Relaxed surfaces of Ni3CoTe8 (C2/m)

Miller indices refer to the conventional cell with roughly a = 11.2 Å, b = 7.7 Å, c = 8.6 Å, beta = 129.6°. A slab's termination, or an adsorbate's site, needn't be the most stable one. Unless it was free, the lattice is the bulk crystal's, which may come from another functional.

A (20-1) slab (2 Co, 6 Ni and 16 Te atoms), relaxed in r2SCAN:
24
Lattice="7.6993 0 0 -3.8468 6.6694 0 0 0 22.3696" pbc="T T F"
Te 2.111 1.037 7.116
Te 5.975 0.996 7.127
Te 0.227 4.316 7.104
Te 4.009 4.323 7.116
Ni -1.727 3.22 8.413
Co 2.12 3.223 8.449
Ni -3.65 6.556 8.434
Ni 0.2 6.557 8.413
Te 0.23 2.115 9.73
Te 4.037 2.116 9.681
Te -1.712 5.436 9.663
Te 2.135 5.414 9.73
Te 1.682 1.228 12.64
Te 3.629 4.599 12.64
Te 5.574 1.228 12.689
Te -0.223 4.576 12.706
Co 7.491 0.12 13.921
Ni 1.714 3.457 13.936
Ni 3.638 0.123 13.957
Ni 5.563 3.456 13.957
Te 3.636 2.347 15.243
Te -0.199 2.306 15.254
Te -2.163 5.697 15.266
Te 1.755 5.69 15.254

A (20-1) slab with Cl added as an adsorbate (1 Cl, 2 Co, 6 Ni and 16 Te atoms), relaxed in r2SCAN with the first 12 atoms held:
25
Lattice="7.6993 0 0 -3.8468 6.6694 0 0 0 22.3696" pbc="T T F"
Te 2.111 1.037 5.866
Te 5.975 0.996 5.877
Te 0.227 4.316 5.854
Te 4.009 4.323 5.866
Ni -1.727 3.22 7.163
Co 2.12 3.223 7.199
Ni -3.65 6.556 7.184
Ni 0.2 6.557 7.163
Te 4.037 2.116 8.431
Te -1.712 5.436 8.413
Te 0.23 2.115 8.48
Te 2.135 5.414 8.48
Te 2.093 0.996 11.444
Te 3.908 4.445 11.352
Te 5.95 1.028 11.484
Te 0.119 4.32 11.509
Ni -1.871 3.274 12.609
Ni 2.1 3.233 12.727
Co -3.672 6.586 12.723
Ni 0.175 6.555 12.749
Te 4.046 2.144 13.984
Te -1.802 5.409 13.992
Te 0.25 2.046 14.083
Te 2.137 5.46 14.055
Cl 1.406 1.334 16.215

A (20-1) slab with Cl added as an adsorbate (1 Cl, 2 Co, 6 Ni and 16 Te atoms), relaxed in r2SCAN with the first 12 atoms held:
25
Lattice="7.6993 0 0 -3.8468 6.6694 0 0 0 22.3696" pbc="T T F"
Te 2.111 1.037 5.866
Te 5.975 0.996 5.877
Te 0.227 4.316 5.854
Te 4.009 4.323 5.866
Ni -1.727 3.22 7.163
Co 2.12 3.223 7.199
Ni -3.65 6.556 7.184
Ni 0.2 6.557 7.163
Te 4.037 2.116 8.431
Te -1.712 5.436 8.413
Te 0.23 2.115 8.48
Te 2.135 5.414 8.48
Te 2.112 0.951 11.43
Te 4.084 4.365 11.43
Te 5.98 0.993 11.486
Te 0.247 4.305 11.548
Ni 2.18 3.188 12.647
Co -3.652 6.557 12.719
Ni -1.722 3.225 12.764
Ni 0.198 6.549 12.764
Te 0.213 2.065 14.037
Te 4.029 2.12 14.017
Te 2.17 5.453 14.037
Te -1.764 5.466 14.077
Cl 6.306 0.805 16.1

A (20-1) slab (2 Co, 6 Ni and 16 Te atoms), relaxed in r2SCAN with the first 12 atoms held:
24
Lattice="7.6993 0 0 -3.8468 6.6694 0 0 0 22.3696" pbc="T T F"
Te 2.111 1.037 5.866
Te 5.975 0.996 5.877
Te 0.227 4.316 5.854
Te 4.009 4.323 5.866
Ni -1.727 3.22 7.163
Co 2.12 3.223 7.199
Ni -3.65 6.556 7.184
Ni 0.2 6.557 7.163
Te 4.037 2.116 8.431
Te -1.712 5.436 8.413
Te 0.23 2.115 8.48
Te 2.135 5.414 8.48
Te 1.998 1.044 11.427
Te 3.946 4.418 11.425
Te 5.887 1.046 11.453
Te 0.093 4.393 11.485
Ni -1.835 3.281 12.729
Ni 2.022 3.279 12.713
Co -3.752 6.617 12.698
Ni 0.096 6.615 12.73
Te 0.101 2.134 14.027
Te 3.938 2.17 14.015
Te -1.862 5.523 14.042
Te 2.057 5.514 14.029

A (20-1) slab (2 Co, 6 Ni and 16 Te atoms), relaxed in HSE06+D4 with the first 12 atoms held:
24
Lattice="7.6993 0 0 -3.8468 6.6694 0 0 0 22.3696" pbc="T T F"
Te 2.111 1.037 5.866
Te 5.975 0.996 5.877
Te 0.227 4.316 5.854
Te 4.009 4.323 5.866
Ni -1.727 3.22 7.163
Co 2.12 3.223 7.199
Ni -3.65 6.556 7.184
Ni 0.2 6.557 7.163
Te 4.037 2.116 8.431
Te -1.712 5.436 8.413
Te 0.23 2.115 8.48
Te 2.135 5.414 8.48
Te 2.061 1.012 10.964
Te 5.954 1.008 11.011
Te 0.159 4.356 11.022
Te 4.005 4.379 10.964
Ni -1.762 3.242 12.249
Ni 2.084 3.244 12.238
Co -3.687 6.577 12.231
Ni 0.164 6.576 12.249
Te 0.162 2.101 13.532
Te 4.013 2.129 13.495
Te -1.789 5.481 13.539
Te 2.114 5.48 13.532

A (20-1) slab with Cl added as an adsorbate (1 Cl, 2 Co, 6 Ni and 16 Te atoms), relaxed in HSE06+D4 with the first 12 atoms held:
25
Lattice="7.6993 0 0 -3.8468 6.6694 0 0 0 22.3696" pbc="T T F"
Te 2.111 1.037 5.866
Te 5.975 0.996 5.877
Te 0.227 4.316 5.854
Te 4.009 4.323 5.866
Ni -1.727 3.22 7.163
Co 2.12 3.223 7.199
Ni -3.65 6.556 7.184
Ni 0.2 6.557 7.163
Te 4.037 2.116 8.431
Te -1.712 5.436 8.413
Te 0.23 2.115 8.48
Te 2.135 5.414 8.48
Te 3.857 4.485 10.916
Te 2.076 1.01 10.975
Te 5.94 1.061 11.038
Te 0.104 4.33 11.019
Ni -1.874 3.298 12.13
Ni 2.069 3.253 12.247
Co -3.689 6.6 12.253
Ni 0.16 6.562 12.252
Te 4.027 2.163 13.43
Te -1.817 5.42 13.471
Te 0.248 2.054 13.602
Te 2.106 5.486 13.559
Cl 1.437 1.394 15.646
